Relaxed structures from a DFT study of a Si dangling bond (backed by two Ge and one Si) near the interface of HfO2/SiO2 on Si0.75Ge0.25(001) strained to Si

They can include metastable forms and reference structures, such as a clean host or a free molecule. Learned potentials proposed many of the starting structures, and made any amorphous part.

A reaction's end (Ge22H5Hf33O131Si100, net moment 1 μB), relaxed in r2SCAN:
291
Lattice="10.8885 0 0 0 10.8885 0 1.0626 -0.3853 38.1647" pbc="T T T"
O 2.813 2.771 0.068
O 8.291 8.137 0.122
Si 4.029 3.855 0.224
Si 9.475 9.247 0.202
Si 1.589 1.732 0.346
Si 2.015 7.082 0.296
Si 4.077 9.428 0.319
Si 9.618 4.131 0.422
Si 7.181 6.994 0.415
Si 7.293 1.58 0.53
Si 0.237 8.121 1.501
Ge 2.81 0.063 1.579
Si 5.615 2.743 1.62
Si 3.058 5.502 1.641
Si 8.5 -0.004 1.652
Ge 5.575 8.189 1.65
Ge 0.071 2.758 1.77
Ge 8.244 5.417 1.787
Si 4.251 1.376 2.987
Ge 1.563 4.195 3.018
Si 9.781 6.806 2.988
Si 1.489 9.518 2.98
Ge 7.013 9.584 3.013
Si 9.725 1.314 3.148
Si 6.894 4.05 3.124
Si 4.319 6.803 3.115
Si 5.6 0.036 4.388
Ge 2.914 2.742 4.409
Si 8.325 2.708 4.436
Si 0.187 5.501 4.434
Si 2.89 8.197 4.377
Ge 8.398 8.156 4.402
Si 0.225 -0.027 4.457
Si 5.638 5.457 4.506
Si 1.556 1.364 5.819
Si 6.96 1.364 5.768
Si 4.253 4.112 5.809
Si 9.719 4.093 5.784
Si 1.547 6.849 5.762
Si 7.023 6.809 5.837
Si 4.267 9.542 5.777
Si 9.731 9.54 5.794
Si 2.945 0.038 7.173
Ge 8.34 0.009 7.158
Ge 5.602 2.718 7.161
Si 11.073 2.731 7.174
Ge 2.89 5.486 7.174
Si 8.395 5.462 7.185
Si 5.639 8.185 7.172
Ge 11.058 8.153 7.177
Si 9.717 1.373 8.547
Si 4.275 1.368 8.592
Si 1.527 4.104 8.556
Ge 6.989 4.114 8.56
Si 4.3 6.819 8.56
Si 9.709 6.8 8.603
Si 6.991 9.53 8.569
Ge 1.557 9.563 8.557
Si 5.673 0.024 9.94
Si 11.022 0 9.922
Si 2.932 2.791 9.909
Ge 8.343 2.697 9.972
Si 11.08 5.448 9.956
Si 5.618 5.466 9.956
Ge 2.948 8.174 9.972
Si 8.346 8.181 9.951
Si 1.539 1.394 11.143
Si 9.689 4.114 11.298
Si 1.546 6.803 11.338
Si 6.971 6.827 11.299
Si 4.358 9.561 11.301
Si 6.983 1.337 11.409
Si 4.294 4.11 11.367
Si 9.68 9.541 11.362
Ge 2.943 0.105 12.521
Ge 11.044 2.658 12.557
Si 2.962 5.529 12.714
Ge 8.319 5.474 12.706
Si 11.081 8.178 12.692
Si 8.321 -0.029 12.811
Si 5.644 2.727 12.774
Ge 5.669 8.189 12.76
Ge 1.55 4.068 13.899
Si 1.631 9.592 13.887
Si 4.273 1.326 14.09
Si 9.755 1.315 14.076
Si 9.73 6.846 14.09
Si 6.97 4.098 14.171
Si 4.223 6.906 14.196
Ge 7.02 9.519 14.364
Si 2.627 2.497 15.244
Si 10.905 5.208 15.244
Si 0.531 0.172 15.313
Si 8.698 2.965 15.33
Si 3.243 8.763 15.364
Si 5.038 10.411 15.415
Si 5.825 5.753 15.458
Si 8.238 7.827 15.638
O 1.554 1.372 15.759
O 9.803 4.098 15.813
O 7.049 6.743 15.901
H 0.786 5.818 16.35
O 3.062 3.299 16.587
O 8.163 2.188 16.668
O 11.172 10.239 16.719
H 5.274 -0.045 16.823
O 2.457 8.638 16.834
O 5.101 5.403 16.879
O 8.886 8.068 17.134
Si 1.26 9.354 17.689
Si 2.589 3.372 18.131
O 6.468 3.548 18.059
Si 7.851 2.711 18.167
O 1.062 3.964 18.24
O 10.023 5.898 18.169
Si 5.305 4.649 18.284
Si 9.775 7.488 18.37
O 11.206 8.241 18.393
O 9.221 3.455 18.663
O 2.682 1.892 18.75
O 3.82 4.212 18.806
Si 10.497 4.479 18.813
O 1.95 10.255 18.844
O 7.442 1.492 19.122
O 5.941 5.577 19.453
Si 2.06 0.748 19.687
O 8.992 7.727 19.8
O 0.56 1.273 20.051
O 6.664 10.062 20.14
Si 7.527 0.539 20.41
O 10.726 4.726 20.385
O 9.122 0.25 20.599
O 2.921 0.559 21.037
Si 6.384 5.183 20.963
Si 10.384 1.026 21.215
O 7.829 4.525 21.233
Si 9.192 7.983 21.391
Hf 5.997 8.791 21.469
O 5.283 4.148 21.592
O 6.383 6.653 21.672
O 10.363 8.946 21.745
O 7.069 1.207 21.8
O 3.249 5.747 21.82
Hf 9.713 4.455 21.989
O 4.146 8.22 22.042
O 10.025 2.409 22.061
O 9.32 6.573 22.245
O 7.853 8.565 22.22
O 2.849 3.131 22.322
Si 3.886 4.354 22.347
O 1.547 7.687 22.306
O 11.039 0.272 22.495
Si 3.01 7.174 22.527
O 5.387 10.269 22.73
Hf 3.145 1.023 22.945
O 11.29 4.805 23.303
Hf 0.69 9.224 23.282
O 2.581 9.944 23.448
Hf 7.579 6.628 23.494
Hf 6.574 0.841 23.687
O 4.9 1.95 23.737
O 1.587 1.803 23.892
O 3.838 4.589 24.005
O 6.467 4.997 23.974
Hf 10.432 1.529 24.116
O 8.857 4.854 24.11
O 8.405 1.971 24.162
O 3.343 7.195 24.202
O 5.877 7.605 24.2
Hf 1.843 3.818 24.329
Hf 4.436 9.182 24.28
O 11.46 7.817 24.816
Hf 10.429 6.021 24.89
O 8.73 7.442 24.947
O 10.633 10.59 24.89
O 6.22 10.137 25.042
Hf 5.036 5.912 25.139
O 3.715 0.327 25.208
Hf 7.5 3.595 25.167
O 10.997 3.065 25.415
O 1.379 5.469 25.623
O 6.577 1.66 25.7
Hf 4.539 2.19 25.874
O 2.714 3.001 26.055
O 5.585 4 26.086
Hf 2.154 7.307 26.164
O 3.713 8.762 26.183
O 6.701 6.258 26.477
O 3.757 6.013 26.662
O 8.604 9.757 26.679
O 9.793 5.984 26.768
Hf 6.821 -0.253 26.904
Hf 8.3 7.572 26.939
Hf 10.521 10.41 26.944
O 1.452 0.766 27.002
O 1.276 9.108 27.021
O 7.995 3.743 27.059
Hf 3.017 10.465 27.053
O 9.922 1.442 27.184
Hf 0.936 2.705 27.312
O 4.686 0.881 27.504
O 6.489 8.805 27.695
Hf 6.509 4.902 28.044
O 1.943 6.893 28.224
O 9.97 7.929 28.183
O 7.263 1.123 28.341
O 10.386 3.902 28.362
Hf 8.874 2.481 28.53
O 2.237 3.78 28.475
O 4.903 3.659 28.608
Hf 3.377 5.458 28.645
O 8.024 6.152 28.704
Hf 9.956 5.841 28.911
O 5.223 6.377 28.995
O 2.765 9.713 29.013
O 10.617 10.321 29.027
Hf 0.831 8.498 29.132
Hf 5.596 1.869 29.358
O 0.918 1.858 29.502
Hf 5.764 8.316 29.521
O 7.298 3.457 29.557
O 5.409 10.481 29.805
O 3.724 1.502 30.045
O 11.072 6.921 30.272
O 9.272 1.862 30.424
Hf 2.348 2.961 30.358
O 2.897 5.107 30.532
O 7.381 8.175 30.495
Hf 10.896 0.477 30.737
Hf 3.602 10.361 30.659
O 9.542 4.642 30.921
O 4.398 8.46 31.012
O 0.919 9.35 31.039
O 5.848 2.492 31.393
Hf 7.929 3.229 31.545
O 1.943 0.852 31.75
O 1.057 3.675 31.825
Si 10.576 4.483 32.144
Si 7.715 8.392 32.061
O 3.504 3.377 32.216
O 7.082 4.912 32.228
O 9.174 7.836 32.339
Hf 11.168 7.857 32.297
O 9.878 0.082 32.429
O 2.4 7.207 32.414
O 7.458 9.945 32.404
Hf 2.516 5.18 32.61
Si 4.829 2.596 32.667
O 7.804 1.693 32.781
O 11.237 5.802 32.796
O 3.22 9.833 32.826
O 6.508 7.583 32.89
O 4.253 1.116 33.045
Si 8.395 0.225 33.053
Si 2.745 0.465 33.136
O 4.737 5.936 33.071
Hf 4.088 7.949 33.065
O 9.768 3.562 33.25
Si 6.385 5.929 33.237
O 5.426 3.316 34.005
O 11.182 8.725 34.079
O 1.909 0.758 34.452
O 2.493 5.218 34.573
O 7.198 5.834 34.65
O 8.212 0.003 34.668
Si 9.959 3.378 34.913
O 3.5 7.654 34.943
O 11.495 2.859 35.279
O 8.776 2.413 35.414
O 9.307 7.406 35.4
O 3.464 2.525 35.482
Si 5.093 2.776 35.526
O 9.603 4.841 35.481
Si 10.783 8.122 35.516
O 6.158 1.531 35.64
Si 1.945 1.915 35.597
Si 8.489 6.027 35.634
Si 2.528 6.498 35.56
Si 7.761 1.167 35.692
O 1.022 7.016 35.851
O 5.439 3.76 36.782
O 10.812 9.189 36.772
O 2.969 5.911 37.018
O 1.863 1.212 37.053
O 7.843 5.984 37.123
O 8.029 0.64 37.189
H 1.429 4.818 37.329
H 5.791 9.623 37.282
H 10.007 2.95 37.53
O 11.59 4.955 37.945
O 4.023 7.95 38.004

A reaction's end (Ge22H5Hf33O131Si100, net moment 1 μB), relaxed in r2SCAN:
291
Lattice="10.8885 0 0 0 10.8885 0 1.0626 -0.3853 38.1647" pbc="T T T"
O 2.809 2.779 0.075
O 8.325 8.105 0.117
Si 4.039 3.849 0.236
Si 9.475 9.256 0.214
Si 1.587 1.732 0.343
Si 2.046 7.106 0.311
Si 4.101 9.427 0.309
Si 9.11 3.548 0.447
Si 7.197 6.974 0.417
Si 7.486 1.783 0.511
Si 0.249 8.13 1.502
Si 8.498 0.026 1.638
Ge 2.822 0.06 1.569
Si 5.653 2.752 1.616
Si 3.071 5.507 1.643
Ge 5.591 8.181 1.648
Ge 10.918 2.749 1.738
Ge 8.277 5.348 1.726
Si 9.792 6.765 2.945
Si 4.278 1.376 2.96
Ge 1.533 4.202 2.979
Si 1.509 9.517 2.981
Ge 7.02 9.602 2.99
Si 6.889 4.075 3.135
Si 4.329 6.805 3.121
Si 9.748 1.287 3.162
Si 5.604 0.036 4.382
Ge 2.909 2.738 4.362
Si 8.33 2.704 4.417
Si 0.186 5.497 4.428
Ge 8.4 8.139 4.351
Si 2.9 8.195 4.377
Si 5.635 5.463 4.521
Si 0.241 10.841 4.469
Si 1.57 1.363 5.806
Si 6.967 1.364 5.757
Si 4.238 4.103 5.791
Si 9.719 4.085 5.774
Si 1.551 6.843 5.754
Si 7.031 6.819 5.827
Si 4.275 9.543 5.774
Si 9.731 9.51 5.776
Ge 8.344 -0.006 7.138
Ge 5.597 2.712 7.145
Si 2.952 0.039 7.166
Si 11.08 2.726 7.161
Ge 2.888 5.477 7.168
Si 8.398 5.462 7.172
Ge 11.058 8.14 7.172
Si 5.647 8.187 7.168
Si 9.722 1.363 8.528
Ge 6.986 4.113 8.542
Si 4.303 6.814 8.548
Ge 1.558 9.561 8.543
Si 4.28 1.366 8.588
Si 1.526 4.098 8.552
Si 9.711 6.791 8.6
Si 6.996 9.529 8.565
Si 5.678 0.022 9.936
Si 11.025 -0.004 9.912
Si 2.934 2.787 9.903
Si 5.619 5.462 9.947
Si 8.349 8.177 9.945
Ge 8.344 2.692 9.952
Si 11.081 5.441 9.954
Ge 2.95 8.17 9.959
Si 1.54 1.389 11.136
Si 9.687 4.106 11.289
Si 1.549 6.8 11.33
Si 6.972 6.823 11.292
Si 4.36 9.556 11.292
Si 6.988 1.336 11.401
Si 4.296 4.107 11.36
Si 9.683 9.537 11.355
Ge 2.945 0.1 12.514
Ge 11.044 2.652 12.55
Si 2.964 5.526 12.707
Ge 8.32 5.468 12.698
Si 11.084 8.174 12.686
Si 8.324 -0.031 12.803
Si 5.647 2.724 12.766
Ge 5.669 8.183 12.753
Ge 1.55 4.064 13.891
Si 1.632 9.588 13.883
Si 4.274 1.323 14.082
Si 9.756 1.311 14.072
Si 9.731 6.841 14.083
Si 6.971 4.094 14.167
Si 4.224 6.902 14.192
Ge 7.022 9.515 14.355
Si 2.629 2.495 15.237
Si 10.906 5.204 15.238
Si 0.533 0.169 15.308
Si 8.699 2.962 15.326
Si 3.245 8.76 15.359
Si 5.041 10.409 15.407
Si 5.827 5.75 15.454
Si 8.241 7.825 15.632
O 1.557 1.369 15.754
O 9.804 4.094 15.81
O 7.051 6.741 15.897
H 0.785 5.814 16.345
O 3.061 3.296 16.583
O 8.164 2.187 16.666
O 11.175 10.238 16.716
H 5.277 -0.048 16.816
O 2.46 8.638 16.832
O 5.106 5.399 16.877
O 8.887 8.065 17.131
Si 1.262 9.353 17.685
Si 2.588 3.37 18.126
O 6.468 3.543 18.063
Si 7.853 2.708 18.165
O 1.063 3.963 18.239
O 10.024 5.898 18.17
Si 5.306 4.645 18.282
Si 9.777 7.488 18.367
O 11.208 8.241 18.39
O 2.68 1.891 18.749
O 9.221 3.455 18.662
O 3.82 4.21 18.802
Si 10.497 4.477 18.812
O 1.95 10.254 18.844
O 7.449 1.488 19.122
O 5.939 5.572 19.454
Si 2.058 0.747 19.685
O 8.996 7.729 19.8
O 0.557 1.27 20.051
O 6.662 10.063 20.144
Si 7.526 0.539 20.413
O 10.725 4.723 20.385
O 9.121 0.247 20.61
O 2.919 0.56 21.037
Si 6.382 5.18 20.965
Si 10.385 1.024 21.219
O 7.827 4.524 21.239
Si 9.192 7.982 21.392
Hf 5.996 8.789 21.47
O 5.281 4.146 21.597
O 6.378 6.651 21.674
O 7.065 1.209 21.802
O 3.249 5.747 21.827
O 10.361 8.945 21.754
Hf 9.713 4.455 21.989
O 10.026 2.408 22.065
O 4.145 8.221 22.052
O 9.319 6.571 22.246
O 7.851 8.562 22.22
O 2.846 3.132 22.327
O 1.545 7.686 22.314
Si 3.886 4.354 22.352
O 11.044 0.273 22.499
Si 3.009 7.173 22.534
O 5.39 10.266 22.734
Hf 3.141 1.023 22.944
O 11.288 4.805 23.308
Hf 0.69 9.225 23.287
Hf 7.577 6.625 23.495
O 2.581 9.945 23.452
Hf 6.573 0.841 23.689
O 4.897 1.947 23.74
O 1.587 1.804 23.898
O 3.837 4.587 24.011
O 6.465 4.996 23.982
Hf 10.431 1.531 24.118
O 8.855 4.854 24.114
O 8.404 1.971 24.166
O 3.341 7.194 24.21
O 5.876 7.603 24.206
Hf 1.841 3.819 24.333
Hf 4.436 9.182 24.284
O 11.458 7.818 24.823
Hf 10.426 6.022 24.893
O 8.726 7.442 24.949
O 10.633 10.593 24.895
O 6.217 10.138 25.048
Hf 5.034 5.911 25.146
O 3.712 0.327 25.217
Hf 7.5 3.596 25.172
O 10.995 3.065 25.42
O 1.376 5.47 25.628
O 6.575 1.662 25.702
Hf 4.536 2.19 25.875
O 2.712 3.003 26.062
O 5.584 4.001 26.094
Hf 2.152 7.307 26.171
O 3.711 8.762 26.188
O 6.697 6.263 26.486
O 3.756 6.012 26.672
O 8.602 9.759 26.682
O 9.788 5.986 26.771
Hf 6.82 -0.251 26.909
Hf 8.297 7.575 26.941
Hf 10.52 10.412 26.948
O 1.452 0.767 27.011
O 1.276 9.11 27.028
O 7.993 3.747 27.065
Hf 3.017 10.465 27.059
O 9.92 1.444 27.19
Hf 0.936 2.707 27.317
O 4.685 0.885 27.51
O 6.491 8.809 27.709
Hf 6.506 4.906 28.052
O 1.939 6.893 28.232
O 9.97 7.932 28.184
O 7.261 1.125 28.346
O 10.384 3.905 28.365
Hf 8.873 2.484 28.533
O 2.235 3.782 28.483
O 4.9 3.667 28.62
Hf 3.377 5.461 28.655
O 8.021 6.159 28.712
Hf 9.953 5.845 28.913
O 5.221 6.383 29.008
O 2.767 9.712 29.022
O 10.615 10.323 29.033
Hf 0.83 8.501 29.137
Hf 5.594 1.872 29.361
O 0.914 1.86 29.509
Hf 5.769 8.322 29.537
O 7.295 3.457 29.561
O 5.408 10.482 29.815
O 3.721 1.503 30.049
O 11.067 6.926 30.278
O 9.27 1.867 30.43
Hf 2.346 2.96 30.364
O 2.892 5.107 30.543
O 7.385 8.198 30.519
Hf 10.891 0.479 30.743
Hf 3.602 10.362 30.668
O 9.539 4.649 30.916
O 4.403 8.464 31.032
O 0.916 9.352 31.045
O 5.846 2.488 31.398
Hf 7.925 3.229 31.548
O 1.94 0.851 31.752
O 1.052 3.675 31.833
Si 10.574 4.493 32.139
Si 7.714 8.397 32.088
O 3.502 3.375 32.225
O 7.063 4.915 32.212
Hf 11.166 7.86 32.299
O 9.877 0.084 32.44
O 2.399 7.205 32.418
O 9.173 7.836 32.359
O 7.459 9.943 32.462
Hf 2.515 5.177 32.619
Si 4.828 2.59 32.674
O 7.806 1.696 32.784
O 11.238 5.806 32.796
O 3.208 9.829 32.838
O 6.503 7.579 32.903
O 4.25 1.108 33.042
Si 8.402 0.235 33.083
Si 2.738 0.465 33.14
O 4.727 5.936 33.091
Hf 4.075 7.951 33.081
O 9.752 3.591 33.25
Si 6.377 5.924 33.234
O 5.426 3.306 34.012
O 11.201 8.717 34.09
O 1.901 0.763 34.451
O 2.471 5.211 34.588
O 7.21 5.812 34.636
O 8.243 0.046 34.704
Si 9.954 3.396 34.907
O 3.46 7.65 34.96
O 11.476 2.848 35.265
O 8.732 2.491 35.401
O 9.289 7.427 35.391
O 3.457 2.529 35.48
Si 5.09 2.773 35.537
O 9.648 4.88 35.495
Si 10.771 8.132 35.521
Si 1.937 1.917 35.6
Si 8.481 6.043 35.627
Si 2.5 6.488 35.575
Si 7.771 1.211 35.724
O 6.156 1.529 35.662
O 11.862 6.977 35.867
O 5.431 3.765 36.787
O 10.815 9.19 36.776
H 11.056 5.156 36.884
O 1.871 1.2 37.046
O 2.923 5.908 37.049
O 7.84 5.993 37.112
O 8.096 0.753 37.224
H 5.826 9.63 37.28
H 1.551 4.81 37.459
O 11.485 4.745 37.651
O 4.053 7.949 37.965

A reaction's end (Ge22H5Hf33O131Si100, net moment 1 μB), relaxed in r2SCAN:
291
Lattice="10.8885 0 0 0 10.8885 0 1.0626 -0.3853 38.1647" pbc="T T T"
O 2.819 2.788 0.082
O 8.365 8.109 0.133
Si 4.024 3.885 0.224
Si 9.461 9.318 0.18
Si 1.555 1.788 0.316
Si 2.039 7.141 0.269
Si 4.11 9.437 0.281
Si 7.2 7.004 0.381
Si 7.485 1.811 0.485
Si 9.104 3.598 0.553
Si 0.307 8.287 1.442
Ge 2.812 0.08 1.53
Si 8.489 0.061 1.644
Si 5.663 2.787 1.615
H 0.114 5.538 1.573
Si 3.045 5.529 1.643
Ge 5.606 8.215 1.637
Ge 0.057 2.771 1.813
Ge 8.195 5.404 1.775
Si 10.182 6.45 2.508
Si 4.328 1.342 2.93
Ge 1.628 4.155 3.04
Si 1.534 9.567 2.998
Ge 7.077 9.567 2.996
Si 4.348 6.809 3.098
Si 9.762 1.281 3.189
Si 6.886 4.078 3.186
Ge 8.473 8.081 4.345
Si 5.647 0.006 4.388
Ge 2.991 2.681 4.4
Si 8.348 2.704 4.445
Si 0.231 5.486 4.442
Si 2.922 8.202 4.364
Si 0.252 -0.042 4.503
Si 5.636 5.482 4.545
Si 1.595 1.358 5.83
Si 6.983 1.356 5.77
Si 4.268 4.097 5.816
Si 9.734 4.102 5.784
Si 7.053 6.835 5.833
Si 1.571 6.859 5.756
Si 4.292 9.538 5.779
Si 9.738 9.493 5.782
Si 2.97 0.029 7.186
Ge 8.36 -0.007 7.156
Si 0.214 2.738 7.169
Ge 5.627 2.713 7.171
Ge 2.898 5.476 7.175
Si 8.407 5.469 7.186
Ge 11.078 8.148 7.189
Si 5.657 8.188 7.184
Si 9.746 1.365 8.537
Si 4.299 1.363 8.6
Si 1.543 4.102 8.567
Ge 7.015 4.109 8.564
Si 4.318 6.809 8.559
Si 9.73 6.792 8.611
Si 7.011 9.526 8.577
Ge 1.582 9.554 8.566
Si 11.045 -0.003 9.925
Si 2.952 2.787 9.915
Si 5.694 0.021 9.951
Ge 8.369 2.689 9.971
Si 11.096 5.441 9.969
Si 5.636 5.458 9.959
Ge 2.968 8.162 9.979
Si 8.366 8.175 9.958
Si 1.558 1.389 11.149
Si 9.707 4.105 11.307
Si 1.563 6.796 11.348
Si 6.989 6.821 11.303
Si 4.378 9.553 11.306
Si 7.006 1.334 11.414
Si 4.313 4.105 11.373
Si 9.699 9.538 11.367
Ge 2.961 0.098 12.526
Ge 11.062 2.65 12.567
Si 2.979 5.523 12.722
Ge 8.334 5.466 12.712
Si 11.097 8.173 12.699
Si 8.34 -0.034 12.817
Si 5.663 2.722 12.78
Ge 5.687 8.182 12.767
Ge 1.567 4.063 13.907
Si 1.647 9.587 13.893
Si 4.29 1.321 14.095
Si 9.771 1.31 14.084
Si 9.744 6.84 14.096
Si 6.984 4.093 14.18
Si 4.238 6.903 14.202
Ge 7.036 9.514 14.369
Si 0.546 0.166 15.319
Si 2.642 2.491 15.252
Si 8.712 2.959 15.34
Si 10.92 5.203 15.253
Si 3.257 8.759 15.373
Si 5.055 10.407 15.421
Si 5.837 5.749 15.466
Si 8.252 7.822 15.644
O 1.571 1.363 15.762
O 9.818 4.092 15.817
O 7.063 6.739 15.906
H 0.8 5.815 16.357
O 3.07 3.293 16.596
O 8.173 2.183 16.675
O 11.184 10.231 16.722
H 5.293 -0.05 16.829
O 2.47 8.635 16.841
O 5.107 5.402 16.883
O 8.9 8.066 17.137
Si 1.271 9.349 17.697
Si 2.593 3.369 18.14
O 6.473 3.547 18.055
Si 7.855 2.708 18.174
O 1.067 3.962 18.246
O 10.029 5.895 18.17
Si 5.31 4.646 18.288
Si 9.784 7.484 18.377
O 11.217 8.235 18.397
O 9.225 3.454 18.667
O 2.684 1.89 18.759
O 3.825 4.211 18.81
Si 10.501 4.476 18.821
O 1.958 10.254 18.85
O 7.44 1.492 19.129
O 5.946 5.573 19.456
Si 2.062 0.745 19.697
O 8.997 7.726 19.802
O 0.559 1.268 20.055
O 6.659 10.062 20.145
Si 7.524 0.538 20.418
O 10.726 4.726 20.392
O 9.12 0.25 20.602
O 2.921 0.557 21.047
Si 6.382 5.182 20.97
Si 10.382 1.024 21.22
O 7.826 4.523 21.238
Si 9.19 7.983 21.396
Hf 5.992 8.793 21.478
O 5.278 4.149 21.596
O 6.379 6.654 21.674
O 10.361 8.946 21.749
O 7.067 1.204 21.809
O 3.244 5.747 21.825
Hf 9.71 4.455 21.997
O 4.14 8.22 22.041
O 10.022 2.409 22.064
O 9.316 6.572 22.247
O 7.851 8.565 22.221
O 2.846 3.13 22.327
O 1.541 7.686 22.312
Si 3.882 4.354 22.353
O 11.035 0.272 22.501
Si 3.005 7.175 22.531
O 5.383 10.27 22.739
Hf 3.141 1.024 22.956
O 11.285 4.806 23.308
Hf 0.686 9.224 23.288
Hf 7.574 6.629 23.499
O 2.576 9.943 23.454
Hf 6.571 0.842 23.698
O 4.897 1.952 23.745
O 1.581 1.805 23.896
O 3.832 4.59 24.01
O 6.462 5 23.977
Hf 10.426 1.529 24.123
O 8.852 4.856 24.113
O 8.4 1.973 24.167
O 3.339 7.197 24.206
O 5.871 7.608 24.201
Hf 1.838 3.819 24.336
Hf 4.43 9.184 24.288
O 11.455 7.818 24.821
Hf 10.422 6.024 24.896
O 8.724 7.447 24.948
O 10.624 10.59 24.894
Hf 5.03 5.914 25.143
O 6.21 10.14 25.053
O 3.706 0.331 25.213
Hf 7.495 3.598 25.173
O 10.99 3.066 25.418
O 1.372 5.471 25.63
O 6.573 1.662 25.708
Hf 4.534 2.192 25.883
O 2.708 3.002 26.061
O 5.579 4.003 26.088
Hf 2.148 7.307 26.171
O 3.706 8.765 26.189
O 6.693 6.261 26.477
O 3.752 6.014 26.669
O 8.589 9.764 26.682
O 9.779 5.984 26.768
Hf 6.804 -0.252 26.919
Hf 8.287 7.58 26.941
Hf 10.508 10.411 26.95
O 1.442 0.766 27.001
O 1.269 9.11 27.025
O 7.988 3.748 27.064
Hf 3.006 10.466 27.06
O 9.912 1.444 27.191
Hf 0.928 2.706 27.317
O 4.681 0.878 27.51
O 6.482 8.802 27.707
Hf 6.501 4.905 28.048
O 1.938 6.897 28.232
O 9.963 7.939 28.173
O 7.256 1.125 28.351
O 10.381 3.903 28.357
Hf 8.867 2.486 28.539
O 2.23 3.783 28.478
O 4.895 3.656 28.605
Hf 3.369 5.463 28.655
O 8.009 6.17 28.703
Hf 9.94 5.843 28.907
O 5.218 6.373 29.004
O 2.751 9.719 29.021
O 10.608 10.327 29.031
Hf 0.82 8.504 29.133
Hf 5.59 1.878 29.361
O 0.917 1.853 29.5
Hf 5.761 8.314 29.539
O 7.289 3.461 29.561
O 5.404 10.468 29.81
O 3.722 1.497 30.054
O 11.052 6.927 30.267
O 9.269 1.873 30.432
Hf 2.346 2.956 30.356
O 2.903 5.098 30.543
O 7.38 8.213 30.516
Hf 10.889 0.48 30.745
Hf 3.603 10.352 30.666
O 9.516 4.663 30.874
O 4.38 8.446 31.021
O 0.896 9.349 31.043
O 5.832 2.512 31.39
Hf 7.918 3.234 31.56
O 1.934 0.848 31.765
O 1.032 3.679 31.787
Si 10.549 4.483 32.096
Si 7.69 8.392 32.091
O 3.473 3.362 32.241
O 7.056 4.921 32.233
Hf 11.138 7.848 32.287
O 9.858 0.078 32.426
O 2.364 7.195 32.401
O 9.144 7.817 32.366
O 7.442 9.933 32.487
Hf 2.48 5.166 32.616
Si 4.816 2.595 32.668
O 7.771 1.686 32.778
O 11.209 5.792 32.768
O 3.215 9.824 32.826
O 6.459 7.578 32.879
O 4.261 1.104 33.034
Si 8.389 0.235 33.077
Si 2.751 0.456 33.141
O 4.687 5.927 33.091
Hf 4.028 7.934 33.09
O 9.717 3.552 33.172
Si 6.336 5.929 33.233
O 5.428 3.322 33.996
O 11.181 8.712 34.075
O 1.961 0.711 34.489
O 2.4 5.208 34.584
O 8.264 0.072 34.704
O 7.118 5.866 34.663
Si 9.982 3.44 34.858
O 11.529 2.848 35.017
O 3.365 7.63 34.954
O 9.604 4.965 35.252
O 8.791 2.521 35.425
O 9.208 7.505 35.383
Si 1.94 1.955 35.543
O 3.476 2.538 35.465
Si 5.101 2.8 35.523
Si 10.715 8.152 35.505
Si 8.459 6.077 35.567
Si 2.398 6.471 35.587
Si 7.805 1.252 35.706
O 6.192 1.578 35.661
O 11.764 6.973 35.889
O 10.771 9.24 36.743
O 5.423 3.793 36.782
O 1.812 1.32 37.033
O 2.806 5.912 37.066
O 7.906 5.965 37.094
O 8.111 0.769 37.21
H 11.156 4.608 37.237
O 10.727 3.744 37.251
H 5.856 9.671 37.281
O 4.16 7.888 37.902
